Relaxed point defects in AsNMg3 (Pm-3m)

Each is one defect in a periodic cell, named by the atoms that it adds and removes. Nearby atoms may have rearranged, and its site needn't be the most stable one. Unless it was free, the lattice is the bulk crystal's, which may come from another functional.

One interstitial H atom (As12HMg36N12, charge +1), loosely relaxed in r2SCAN:
61
Lattice="4.2038 8.4077 4.2038 4.2038 4.2038 -8.4077 -4.2038 8.4077 -4.2038" pbc="T T T"
Mg 0.004 10.501 -10.5
Mg 2.154 12.612 -10.426
Mg 2.029 6.388 -8.408
As 4.204 8.403 -8.405
Mg 2.098 10.479 -8.404
As -0.007 12.61 -8.416
As 4.204 12.611 -8.406
Mg 2.09 14.751 -8.403
As 4.204 16.825 -8.401
Mg -0.002 6.309 -6.3
N 2.106 6.303 -6.31
Mg 4.21 6.318 -6.303
Mg 2.104 8.412 -6.29
N -2.098 10.508 -6.305
Mg 0.006 10.525 -6.315
N 2.1 10.509 -6.302
Mg 4.198 10.496 -6.322
Mg 2.106 12.612 -6.336
N 2.099 14.713 -6.306
Mg 4.196 14.727 -6.327
N 6.31 14.707 -6.298
Mg 2.102 16.812 -6.267
Mg 2.031 4.206 -6.212
Mg 2.11 6.331 -4.198
As -4.104 8.419 -4.204
As -0.058 8.404 -4.209
As 4.193 8.408 -4.203
Mg 6.229 10.417 -4.203
Mg 2.098 10.516 -4.203
Mg -2.038 10.581 -4.205
As 0.005 12.616 -4.203
As 4.216 12.611 -4.203
H 6.925 12.589 -4.199
Mg 2.1 14.687 -4.21
As 4.205 16.814 -4.207
Mg 2.159 16.814 -2.176
Mg 0.007 2.105 -2.103
Mg -2.097 4.204 -2.106
Mg 2.101 4.207 -2.138
N -2.099 6.306 -2.1
Mg 0.007 6.298 -2.087
N 2.103 6.309 -2.104
Mg 4.204 6.306 -2.101
Mg 2.098 8.409 -2.067
N -2.097 10.509 -2.102
Mg 0.005 10.519 -2.082
N 2.1 10.509 -2.104
Mg 4.196 10.494 -2.095
N 6.309 10.517 -2.109
Mg -2.096 12.612 -2.109
Mg 2.098 12.609 -2.115
Mg 0.005 14.707 -2.111
N 2.103 14.713 -2.103
Mg 2.112 6.268 -0.005
As 4.205 8.413 0.002
Mg 2.115 10.541 -0.002
Mg 6.305 10.508 0
As 4.201 12.61 0.002
Mg 2.153 14.654 0.001
Mg 2.03 8.407 2.002
N 2.107 6.313 2.108

One interstitial H atom (As12HMg36N12, charge -1), relaxed in r2SCAN:
61
Lattice="4.2038 8.4077 4.2038 4.2038 4.2038 -8.4077 -4.2038 8.4077 -4.2038" pbc="T T T"
Mg 2.19 16.813 -10.41
Mg 2.27 8.397 -10.318
As -0.004 8.392 -8.383
As 4.22 8.749 -8.389
Mg 2.167 10.667 -8.39
As 0.012 12.592 -8.373
As 4.227 12.683 -8.383
Mg 2.119 14.586 -8.403
Mg 2.019 8.419 -6.457
Mg 4.219 6.454 -6.393
Mg 2.001 16.783 -6.385
N 2.149 6.289 -6.318
Mg 4.22 10.448 -6.295
N -2.113 10.492 -6.261
N 2.097 10.522 -6.277
Mg -0.003 10.608 -6.28
Mg 0.013 14.583 -6.286
N 2.111 14.695 -6.279
Mg 4.235 14.791 -6.303
Mg 4.221 18.747 -6.312
Mg 2.266 4.159 -6.172
Mg -1.984 8.362 -6.125
Mg 2.199 12.609 -6.148
As 0.025 4.187 -4.205
Mg 2.15 6.418 -4.209
As 0.04 8.388 -4.195
As 4.232 8.399 -4.194
Mg 2.105 10.362 -4.193
Mg 6.344 10.544 -4.185
Mg -2.172 10.67 -4.191
As 0.005 12.601 -4.178
As 4.236 12.587 -4.199
Mg 6.415 14.513 -4.184
Mg 2.132 14.825 -4.181
Mg 2.087 18.771 -4.166
Mg -2.236 8.382 -2.258
Mg 1.974 4.214 -2.201
Mg 2.039 12.579 -2.225
N -2.084 6.288 -2.085
N 2.132 6.318 -2.109
Mg 0.019 6.442 -2.059
Mg 0.005 10.396 -2.069
N -2.118 10.496 -2.119
N 2.129 10.493 -2.095
N 6.312 10.462 -2.062
Mg 4.227 10.607 -2.092
Mg 4.243 14.58 -2.099
Mg 0.02 14.74 -2.077
N 2.142 14.665 -2.096
Mg 2.24 8.405 -1.988
H 0.019 2.084 0.017
Mg 2.101 6.237 0.014
As 4.214 8.382 0.024
Mg 2.122 10.602 0.03
As 0.012 12.507 0.009
Mg 2.077 14.523 0.017
As 0.018 16.44 0.014
Mg 2.053 8.374 2.034
N 2.12 6.288 2.118
Mg 4.225 10.33 2.222
N 2.154 10.489 2.153

One interstitial H atom (As12HMg36N12, atomic moments summing to 0.5 μB), loosely relaxed in r2SCAN:
61
Lattice="4.2038 8.4077 4.2038 4.2038 4.2038 -8.4077 -4.2038 8.4077 -4.2038" pbc="T T T"
Mg 2.231 8.395 -10.355
Mg 2.206 16.803 -10.388
As 0.005 8.389 -8.386
Mg 2.135 10.642 -8.39
As 0.032 12.59 -8.392
As 4.219 12.63 -8.38
Mg 2.121 14.583 -8.393
As 4.225 20.807 -8.382
Mg 2.014 8.404 -6.423
Mg 2.006 16.791 -6.403
N 2.132 6.289 -6.302
Mg 4.22 6.408 -6.3
Mg 4.22 10.422 -6.28
N -2.096 10.492 -6.277
N 2.113 10.507 -6.286
Mg 0.012 10.603 -6.293
Mg 0.016 14.585 -6.291
N 2.116 14.696 -6.285
Mg 4.225 14.8 -6.301
Mg 4.221 18.762 -6.288
Mg 2.231 4.174 -6.163
Mg -1.979 8.378 -6.155
Mg 2.21 12.602 -6.151
As 0.007 4.185 -4.182
Mg 2.129 6.409 -4.194
As 0.031 8.385 -4.188
As 4.213 8.395 -4.195
Mg 2.105 10.37 -4.19
Mg -2.085 10.624 -4.189
Mg 6.326 10.571 -4.186
As -0.003 12.601 -4.182
As 4.246 12.587 -4.192
Mg 6.328 14.562 -4.186
Mg 2.134 14.818 -4.186
Mg 2.11 18.779 -4.181
Mg 2.01 4.2 -2.21
Mg -2.197 8.386 -2.224
Mg 2.028 12.587 -2.224
N -2.084 6.289 -2.085
N 2.124 6.303 -2.093
Mg 0.019 6.425 -2.085
Mg 0.015 10.389 -2.074
N -2.098 10.492 -2.1
N 2.123 10.494 -2.09
N 6.32 10.479 -2.078
Mg 4.223 10.604 -2.084
Mg 4.228 14.583 -2.081
N 2.127 14.683 -2.089
Mg 0.019 14.768 -2.094
Mg 2.233 8.399 -1.974
H 0.019 2.088 0.017
As 0.019 4.376 0.009
Mg 2.117 6.211 0.014
As 4.228 8.382 0.027
Mg 2.119 10.607 0.019
As 0.021 12.561 0.004
Mg 2.106 14.544 0.016
Mg 2.033 8.386 2.012
N 2.12 6.289 2.118
Mg 4.224 10.371 2.131
N 2.135 10.493 2.133
